Relaxed point defects in Zr3NbAl2 (P-3m1)

Each is one defect in a periodic cell, named by the atoms that it adds and removes. Nearby atoms may have rearranged, and its site needn't be the most stable one. Unless it was free, the lattice is the bulk crystal's, which may come from another functional.

One Zr vacancy (Al16Nb8Zr23), relaxed in r2SCAN:
47
Lattice="4.86 -8.4178 0 -9.72 0 0 -14.58 8.4178 -11.537" pbc="T T T"
Al -19.44 5.612 -10.165
Al -16.962 1.43 -10.129
Al -12.197 1.43 -10.129
Al -14.58 5.557 -10.129
Zr -19.44 2.713 -10.033
Zr -21.95 7.061 -10.033
Zr -16.93 7.061 -10.033
Zr -14.58 2.806 -9.946
Nb -14.58 -0.009 -8.673
Nb -17.018 4.213 -8.673
Nb -12.142 4.213 -8.673
Nb -9.72 0 -8.542
Zr -9.72 -2.807 -7.321
Zr -4.86 -2.806 -7.346
Zr -12.151 1.404 -7.321
Zr -7.289 1.404 -7.321
Al -12.151 -1.404 -7.188
Al -7.289 -1.404 -7.188
Al -9.72 2.807 -7.188
Al -14.58 2.806 -7.134
Zr -9.72 0 -5.768
Zr -4.86 0 -5.768
Zr -12.15 4.209 -5.768
Zr -7.29 4.209 -5.768
Al -4.86 -2.806 -4.402
Al -9.72 -2.807 -4.348
Al -12.151 1.404 -4.348
Al -7.289 1.404 -4.348
Zr -12.152 -1.404 -4.215
Zr -7.288 -1.404 -4.215
Zr -14.58 2.806 -4.19
Zr -9.72 2.808 -4.215
Nb -9.72 0 -2.994
Nb -7.298 -4.213 -2.863
Nb -2.422 -4.213 -2.863
Nb -4.86 0.009 -2.863
Zr -4.86 -2.806 -1.591
Zr -2.511 -7.061 -1.503
Zr 2.511 -7.061 -1.503
Zr 0 -2.713 -1.503
Al -4.86 -5.557 -1.407
Al 0 -5.612 -1.372
Al -7.242 -1.43 -1.407
Al -2.478 -1.43 -1.407
Zr -2.43 -4.209 0
Zr 2.43 -4.209 0
Zr -4.86 0 0

One Nb vacancy (Al16Nb7Zr24, net moment 0.4 μB), relaxed in r2SCAN:
47
Lattice="4.86 -8.4178 0 -9.72 0 0 -14.58 8.4178 -11.537" pbc="T T T"
Zr -21.846 4.223 -11.527
Zr -17.034 4.223 -11.527
Zr -19.44 8.39 -11.527
Al -16.952 1.436 -10.23
Al -12.208 1.436 -10.23
Al -14.58 5.545 -10.23
Al -19.44 5.612 -10.14
Zr -14.58 2.806 -9.983
Zr -19.44 2.732 -9.895
Zr -21.934 7.052 -9.895
Zr -16.946 7.052 -9.895
Nb -14.58 0 -8.653
Nb -17.01 4.209 -8.653
Nb -12.15 4.209 -8.653
Zr -9.72 -2.732 -7.41
Zr -12.086 1.366 -7.41
Zr -7.354 1.366 -7.41
Zr -4.86 -2.806 -7.322
Al -14.58 2.806 -7.166
Al -12.208 -1.436 -7.076
Al -7.232 -1.436 -7.076
Al -9.72 2.873 -7.076
Zr -14.58 0.028 -5.779
Zr -9.72 0 -5.755
Zr -16.986 4.195 -5.779
Zr -12.174 4.195 -5.779
Al -9.72 -2.797 -4.43
Al -4.86 -2.806 -4.395
Al -12.142 1.398 -4.43
Al -7.298 1.398 -4.43
Zr -12.157 -1.407 -4.169
Zr -7.283 -1.407 -4.169
Zr -14.58 2.806 -4.19
Zr -9.72 2.814 -4.169
Nb -7.29 -4.209 -2.884
Nb -2.43 -4.209 -2.884
Nb -9.72 0 -2.884
Nb -4.86 0 -2.884
Zr -2.423 -7.011 -1.6
Zr 2.423 -7.011 -1.6
Zr -4.86 -2.806 -1.579
Zr 0 -2.814 -1.6
Al 0 -5.612 -1.373
Al -4.86 -5.621 -1.338
Al -7.298 -1.398 -1.338
Al -2.422 -1.398 -1.338
Zr -9.72 0 -0.013

One Al vacancy (Al15Nb8Zr24, net moment 0.5 μB), relaxed in r2SCAN:
47
Lattice="4.86 -8.4178 0 -9.72 0 0 -14.58 8.4178 -11.537" pbc="T T T"
Zr -19.44 0.048 -11.512
Zr -14.58 0 -11.51
Zr -21.828 4.185 -11.512
Zr -17.052 4.185 -11.512
Al -17.022 1.41 -10.178
Al -12.138 1.41 -10.178
Al -19.44 5.597 -10.178
Al -14.58 5.612 -10.184
Zr -14.58 2.804 -9.984
Zr -21.868 7.016 -9.984
Zr -17.012 7.016 -9.984
Zr -9.72 2.806 -9.507
Nb -9.72 -0.143 -8.701
Nb -16.886 4.28 -8.701
Nb -12.274 4.28 -8.701
Nb -14.58 0 -8.636
Zr -4.86 -3.007 -7.373
Zr -11.976 1.504 -7.373
Zr -7.464 1.504 -7.373
Zr -9.72 -2.806 -7.303
Al -12.202 -1.373 -7.144
Al -7.238 -1.373 -7.144
Al -14.58 2.746 -7.144
Zr -14.58 0 -5.823
Zr -7.286 -4.211 -5.747
Zr -2.434 -4.211 -5.747
Zr -9.72 0.005 -5.747
Al -9.72 -2.806 -4.368
Al -4.86 -2.821 -4.437
Al -12.137 1.41 -4.437
Al -7.303 1.41 -4.437
Zr -12.151 -1.403 -4.174
Zr -7.289 -1.403 -4.174
Zr -14.58 2.805 -4.174
Zr -9.72 2.806 -4.133
Nb -7.297 -4.205 -2.87
Nb -2.423 -4.205 -2.87
Nb -9.72 -0.008 -2.87
Nb -4.86 0 -2.928
Zr -2.404 -7.03 -1.613
Zr 2.404 -7.03 -1.613
Zr -4.86 -2.776 -1.613
Zr 0 -2.806 -1.561
Al 0 -5.598 -1.371
Al -7.302 -1.41 -1.371
Al -2.418 -1.41 -1.371
Al -4.86 -5.612 -1.245
